Relaxed structures: Fm-3m K2Te(111) on P-3m1 CaCd2As2(0001)

4 cells of K2Te(111) on 7 of CaCd2As2(0001), with [01-1] along [5-4-10]; the film is strained by +1.2% and +1.2% in the plane and −0.8% along its normal. The learned potential PET-MAD placed the film on the substrate, for up to three pairs of terminations. DFT then relaxed up to 6 Å on each side of the interface, with the rest of the substrate held and the rest of the film rigid, and the same atoms of each slab alone.

The interface (56 As, 28 Ca, 56 Cd, 32 K and 16 Te atoms), relaxed in r2SCAN+rVV10:
188
Lattice="-2.1988 11.4255 0 -8.7953 -7.617 0 0 0 57.6" pbc="T T F"
Cd -8.797 -2.537 6.517
Cd -4.399 -2.537 6.517
Cd -6.598 1.271 6.517
Cd -2.201 1.271 6.517
Cd -8.797 5.08 6.517
Cd -4.399 5.08 6.517
Cd -2.201 8.888 6.517
As -8.8 -5.077 7.087
As -6.601 -1.268 7.087
As -2.203 -1.268 7.087
As -8.8 2.54 7.087
As -4.402 2.54 7.087
As -6.601 6.349 7.087
As -2.203 6.349 7.087
Ca -8.793 -7.612 8.891
Ca -6.595 -3.804 8.891
Ca -8.793 0.005 8.891
Ca -4.396 0.005 8.891
Ca -6.595 3.813 8.891
Ca -2.197 3.813 8.891
Ca -4.396 7.622 8.891
As -8.796 -2.539 10.572
As -4.398 -2.539 10.572
As -6.597 1.27 10.572
As -2.2 1.27 10.572
As -8.796 5.078 10.572
As -4.398 5.078 10.572
As -2.2 8.887 10.572
Cd -8.795 -5.078 11.484
Cd -6.596 -1.269 11.484
Cd -2.199 -1.27 11.484
Cd -8.795 2.539 11.484
Cd -4.398 2.539 11.484
Cd -6.596 6.348 11.484
Cd -2.199 6.348 11.484
Cd -8.795 -2.539 13.39
Cd -4.398 -2.539 13.39
Cd -6.596 1.27 13.39
Cd -2.199 1.27 13.39
Cd -8.795 5.078 13.39
Cd -4.398 5.078 13.39
Cd -2.199 8.887 13.39
As -8.795 -5.078 14.328
As -6.596 -1.269 14.328
As -2.199 -1.27 14.328
As -8.795 2.539 14.328
As -4.398 2.539 14.328
As -6.596 6.348 14.328
As -2.199 6.348 14.328
Ca -6.596 -3.808 16.015
Ca -8.795 0 16.015
Ca -4.398 0 16.015
Ca 0 0 16.015
Ca -6.596 3.809 16.015
Ca -2.199 3.808 16.015
Ca -4.398 7.617 16.015
As -8.795 -2.539 17.701
As -4.398 -2.539 17.701
As -6.596 1.27 17.701
As -2.199 1.27 17.701
As -8.795 5.078 17.701
As -4.398 5.078 17.701
As -2.199 8.887 17.701
Cd -8.795 -5.078 18.639
Cd -6.596 -1.269 18.639
Cd -2.199 -1.27 18.639
Cd -8.795 2.539 18.639
Cd -4.398 2.539 18.639
Cd -6.596 6.348 18.639
Cd -2.199 6.348 18.639
Cd -8.795 -2.539 20.545
Cd -4.398 -2.539 20.545
Cd -6.596 1.27 20.545
Cd -2.199 1.27 20.545
Cd -8.795 5.078 20.545
Cd -4.398 5.078 20.545
Cd -2.199 8.887 20.545
As -8.795 -5.078 21.483
As -6.596 -1.269 21.483
As -2.199 -1.27 21.483
As -8.795 2.539 21.483
As -4.398 2.539 21.483
As -6.596 6.348 21.483
As -2.199 6.348 21.483
Ca -6.596 -3.808 23.169
Ca -8.795 0 23.169
Ca -4.398 0 23.169
Ca 0 0 23.169
Ca -6.596 3.809 23.169
Ca -2.199 3.808 23.169
Ca -4.398 7.617 23.169
As -8.795 -2.539 24.856
As -4.398 -2.539 24.856
As -6.596 1.27 24.856
As -2.199 1.27 24.856
As -8.795 5.078 24.856
As -4.398 5.078 24.856
As -2.199 8.887 24.856
Cd -8.795 -5.078 25.794
Cd -6.596 -1.269 25.794
Cd -2.199 -1.27 25.794
Cd -8.795 2.539 25.794
Cd -4.398 2.539 25.794
Cd -6.596 6.348 25.794
Cd -2.199 6.348 25.794
Cd -8.795 -2.539 27.7
Cd -4.398 -2.539 27.7
Cd -6.596 1.27 27.7
Cd -2.199 1.27 27.7
Cd -8.795 5.078 27.7
Cd -4.398 5.078 27.7
Cd -2.199 8.887 27.7
As -8.808 -5.049 28.582
As -6.595 -1.275 28.589
As -4.376 2.554 28.626
As -6.597 6.342 28.629
As -2.216 6.325 28.606
As -2.192 -1.284 28.668
As -8.789 2.552 28.674
Ca -8.815 -7.439 30.169
Ca -4.443 0.059 30.245
Ca -6.641 -3.858 30.311
Ca -8.864 -0.125 30.255
Ca -6.417 3.886 30.378
Ca -4.382 7.421 30.364
Ca -2.163 3.797 30.46
As -8.77 -2.593 31.927
As -4.445 -2.6 31.958
As -6.554 1.269 31.957
Cd -8.779 2.587 32.001
Cd -2.181 -1.34 32.071
As -2.257 1.292 32.192
As -8.834 5.174 32.161
As -2.164 8.757 32.201
As -4.371 5.058 32.367
Cd -6.638 -1.265 32.468
Cd -4.545 2.469 33.207
Cd -1.994 6.167 33.151
Cd -6.592 6.437 33.165
Cd -8.842 -7.082 33.477
K -7.795 -4.117 34.59
K -3.568 -0.709 34.882
K -8.702 1.205 34.893
K -4.424 5.114 35.611
Te -4.551 -3.909 36.081
Te -5.412 1.927 36.116
Te -1.184 5.859 36.12
Te -0.069 -0.001 36.212
K -2.135 2.568 37.14
K -7.819 4.426 37.131
K -3.405 8.332 37.131
K -6.651 -1.279 37.206
K -4.446 -3.778 39.573
K -0.048 0.03 39.573
K -5.545 1.934 39.573
K -1.147 5.743 39.573
Te -6.644 -1.242 40.721
Te -2.246 2.567 40.721
Te -7.743 4.471 40.721
Te -3.346 8.279 40.721
K -7.743 -4.416 41.871
K -3.346 -0.608 41.871
K -8.843 1.296 41.871
K -4.445 5.105 41.871
K -6.645 -1.239 44.229
K -2.247 2.569 44.229
K -7.744 4.473 44.229
K -3.346 8.282 44.229
Te -7.743 -4.416 45.376
Te -3.346 -0.607 45.376
Te -8.843 1.297 45.376
Te -4.445 5.106 45.376
K -4.445 -3.782 46.527
K -0.048 0.027 46.527
K -5.545 1.931 46.527
K -1.147 5.74 46.527
K -7.748 -4.401 48.868
K -3.351 -0.593 48.868
K -8.848 1.311 48.868
K -4.45 5.12 48.868
Te -4.446 -3.781 50.06
Te -0.049 0.028 50.06
Te -5.546 1.932 50.06
Te -1.148 5.74 50.06
K -6.647 -1.242 51.13
K -2.25 2.566 51.13
K -7.747 4.47 51.13
K -3.349 8.279 51.13

The strained slab of Fm-3m K2Te(111) alone (32 K and 16 Te atoms), relaxed in r2SCAN+rVV10:
48
Lattice="-2.1988 11.4255 0 -8.7953 -7.617 0 0 0 30.24" pbc="T T F"
K -7.742 -4.387 7.071
K -3.351 -0.579 7.057
K -8.851 1.314 7.059
K -4.448 5.132 7.074
Te -4.446 -3.754 8.114
Te -0.051 0.047 8.101
Te -5.555 1.958 8.113
Te -1.153 5.756 8.116
K -6.645 -1.216 9.299
K -2.246 2.586 9.289
K -7.748 4.491 9.288
K -3.344 8.301 9.287
K -4.439 -3.771 11.626
K -0.042 0.037 11.626
K -5.539 1.941 11.626
K -1.141 5.75 11.626
Te -6.637 -1.235 12.774
Te -2.24 2.574 12.774
Te -7.737 4.478 12.774
Te -3.339 8.286 12.774
K -7.737 -4.409 13.924
K -3.339 -0.601 13.924
K -8.836 1.304 13.924
K -4.439 5.112 13.924
K -6.638 -1.232 16.282
K -2.24 2.576 16.282
K -7.738 4.48 16.282
K -3.34 8.289 16.282
Te -7.737 -4.409 17.429
Te -3.339 -0.6 17.429
Te -8.836 1.304 17.429
Te -4.439 5.113 17.429
K -4.439 -3.775 18.58
K -0.041 0.034 18.58
K -5.538 1.938 18.58
K -1.14 5.747 18.58
K -7.742 -4.394 20.921
K -3.344 -0.586 20.921
K -8.841 1.318 20.921
K -4.444 5.127 20.921
Te -4.44 -3.774 22.113
Te -0.042 0.035 22.113
Te -5.539 1.939 22.113
Te -1.142 5.747 22.113
K -6.641 -1.235 23.183
K -2.243 2.573 23.183
K -7.74 4.478 23.183
K -3.343 8.286 23.183
